Relaxed point defects in Cs4TaPV2N8 (I-42d)

Each is one defect in a periodic cell, named by the atoms that it adds and removes. Nearby atoms may have rearranged, and its site needn't be the most stable one. Unless it was free, the lattice is the bulk crystal's, which may come from another functional.

V in place of one N atom (Cs16N31P4Ta4V9, charge +1, atomic moments summing to 0.9 μB), loosely relaxed in r2SCAN+rVV10:
64
Lattice="4.1307 -4.1307 8.2433 -4.1307 4.1307 8.2433 -8.2614 -8.2614 0" pbc="T T T"
N -1.48 -1.275 0.804
N -7.415 -7.491 1.254
N -3.615 -3.467 1.3
V -4.806 -5.087 2.023
V -2.389 -2.173 2.046
V -6.503 -6.56 2.532
N -6.749 -4.754 2.778
N -1.206 -3.137 2.976
N -4.798 -7.016 3.094
N -3.275 -1.044 3.122
Ta -8.144 -4.103 4.045
Cs -0.232 -0.227 4.029
P -4.092 -8.179 4.078
P -4.084 0.01 4.104
Cs -4.029 -4.005 4.55
N -5.212 -8.984 4.968
N -5.115 -0.852 5.043
N -3.06 -7.402 5.08
N -9.122 -5.426 5.07
N -3.031 0.826 5.052
N -0.988 -5.323 5.2
N -7.273 -2.871 5.227
N 0.984 -2.831 5.182
V -6.165 -10.039 6.134
V -1.985 1.863 6.121
V -2.037 -6.405 6.176
V -6.15 -1.819 6.167
Cs -6.229 -6.312 6.274
Cs -2.043 -1.901 6.386
N -5.102 -11.154 7.052
N -5.1 -2.907 7.145
N -3.059 2.96 7.067
N -0.969 -7.41 7.223
N -3.091 -5.336 7.17
N -7.18 -9.078 7.285
N -7.104 -0.77 7.269
N -0.98 0.877 7.262
Cs 0.024 -4.133 8.062
P -8.227 -8.238 8.233
Cs -8.298 -4.058 8.161
Ta -4.107 -4.118 8.26
Cs -4.096 0.064 8.343
Cs -4.077 -8.243 8.38
N -7.397 -7.217 9.213
N -0.826 -1.018 9.164
N -5.346 -5.123 9.332
N -2.898 -3.086 9.347
Cs -10.17 -6.23 10.307
V -6.406 -6.177 10.309
Cs -1.981 -5.967 10.323
Cs -6.026 -2.119 10.317
Cs 1.955 -2.062 10.26
V -1.803 -2.038 10.304
N -5.306 -7.222 11.3
N -2.859 -0.963 11.274
N -7.399 -5.111 11.388
N -0.803 -3.083 11.401
Cs -4.15 -4.177 12.304
Ta -4.106 0.03 12.357
Cs -8.211 -8.264 12.462
Cs -2.064 -2.195 14.287
Cs -6.254 -6.096 14.383
P -4.166 -4.226 16.406
Ta -0.143 -0.122 16.406

V in place of one N atom (Cs16N31P4Ta4V9, charge +5, atomic moments summing to 1 μB), loosely relaxed in r2SCAN+rVV10:
64
Lattice="4.1307 -4.1307 8.2433 -4.1307 4.1307 8.2433 -8.2614 -8.2614 0" pbc="T T T"
N -1.446 -1.21 0.849
N -7.189 -7.61 1.438
N -3.737 -3.632 1.401
V -4.923 -5.055 2.055
V -2.399 -2.169 2.08
N -4.482 -6.753 2.637
N -6.587 -5.063 2.834
V -6.35 -7.058 2.858
N -1.232 -3.103 2.993
N -3.282 -1.058 3.147
Ta -8.104 -4.177 4.032
Ta 0.015 -4.103 4.133
Cs -0.371 -0.206 4.082
P -4.106 0.016 4.144
N -5.611 -8.327 4.254
Cs -3.99 -4.014 4.575
N -3.149 -7.333 5.012
N -9.134 -5.403 5.104
N -5.127 -0.856 5.091
N -3.071 0.867 5.096
N -0.997 -5.314 5.215
N -7.197 -2.96 5.177
N 1.029 -2.859 5.238
V -6.213 -10.025 6.141
V -2.072 -6.396 6.154
V -6.157 -1.858 6.177
V -2.011 1.893 6.157
Cs -6.224 -6.203 6.39
Cs -2.05 -1.93 6.434
N -5.062 -11.029 7.099
N -3.096 3.023 7.141
N -7.224 -9.068 7.213
N -3.077 -5.332 7.163
N -5.107 -2.917 7.154
N -1.037 -7.425 7.252
N -7.216 -0.867 7.308
N -0.997 0.918 7.289
Cs -0.016 -4.167 8.131
P -8.255 -8.233 8.247
Ta 4.017 -4.194 8.243
Cs -8.302 -4.069 8.164
Ta -4.097 -4.128 8.267
Cs -4.1 0.106 8.266
Cs -4.054 -8.24 8.404
N -7.35 -7.255 9.198
N -0.823 -1.034 9.162
N -5.315 -5.178 9.341
N -2.888 -3.098 9.357
Cs -5.842 -2.068 10.22
V -6.371 -6.21 10.305
V -1.813 -2.049 10.319
Cs 1.936 -2.046 10.252
Cs -1.898 1.893 10.264
Cs -2.047 -5.945 10.392
N -5.235 -7.279 11.278
N -2.899 -0.975 11.287
N -7.402 -5.098 11.365
N -0.823 -3.101 11.423
P -8.17 -3.892 12.101
Cs -4.155 -4.159 12.341
Cs -8.198 -8.321 12.464
Cs -6.202 -6.134 14.324
Cs -2.082 -2.173 14.306
P -4.21 -4.222 16.383

V in place of one N atom (Cs16N31P4Ta4V9, charge -1, atomic moments summing to 0.9 μB), loosely relaxed in r2SCAN+rVV10:
64
Lattice="4.1307 -4.1307 8.2433 -4.1307 4.1307 8.2433 -8.2614 -8.2614 0" pbc="T T T"
N -1.51 -1.279 0.737
N -7.445 -7.493 1.269
N -3.598 -3.514 1.317
V -4.855 -5.125 1.99
V -2.381 -2.178 2.019
V -6.597 -6.555 2.605
N -6.665 -4.655 2.8
N -1.169 -3.147 2.947
N -4.792 -7.024 3.07
N -3.271 -1.037 3.129
Ta -8.118 -4.139 4.032
Cs -0.234 -0.217 4.034
P -4.095 -8.157 4.064
P -4.084 -0.008 4.104
Cs -4.005 -4.008 4.527
N -5.225 -8.953 4.968
N -5.135 -0.854 5.037
N -3.047 -7.401 5.079
N -9.146 -5.436 5.1
N -3.061 0.819 5.074
N -0.979 -5.3 5.206
N 0.991 -2.824 5.185
N -7.289 -2.914 5.259
V -6.165 -10.013 6.125
V -1.982 1.855 6.128
V -2.031 -6.399 6.169
V -6.16 -1.831 6.168
Cs -6.23 -6.3 6.282
Cs -2.033 -1.897 6.346
N -5.092 -11.142 7.03
N -3.06 2.976 7.089
N -0.943 -7.379 7.217
N -3.094 -5.339 7.172
N -5.089 -2.904 7.158
N -7.175 -9.06 7.288
N -7.106 -0.763 7.254
N -0.994 0.857 7.282
Cs 0.033 -4.11 8.03
P -8.227 -8.238 8.242
Cs -8.329 -4.033 8.187
Ta -4.111 -4.126 8.261
Cs -4.09 0.087 8.34
Cs -4.058 -8.258 8.383
N -7.413 -7.21 9.222
N -0.808 -1.038 9.166
N -5.339 -5.126 9.347
N -2.892 -3.089 9.339
Cs -10.179 -6.196 10.33
V -6.4 -6.191 10.323
Cs -1.945 -5.962 10.307
Cs -6.037 -2.082 10.316
Cs 1.939 -2.074 10.257
V -1.8 -2.046 10.302
N -5.303 -7.254 11.29
N -2.85 -0.962 11.272
N -7.394 -5.133 11.418
N -0.804 -3.091 11.396
Cs -4.143 -4.195 12.293
Ta -4.1 0.041 12.347
Cs -8.215 -8.289 12.473
Cs -2.056 -2.219 14.297
Cs -6.262 -6.112 14.363
P -4.171 -4.236 16.409
Ta -0.148 -0.112 16.395
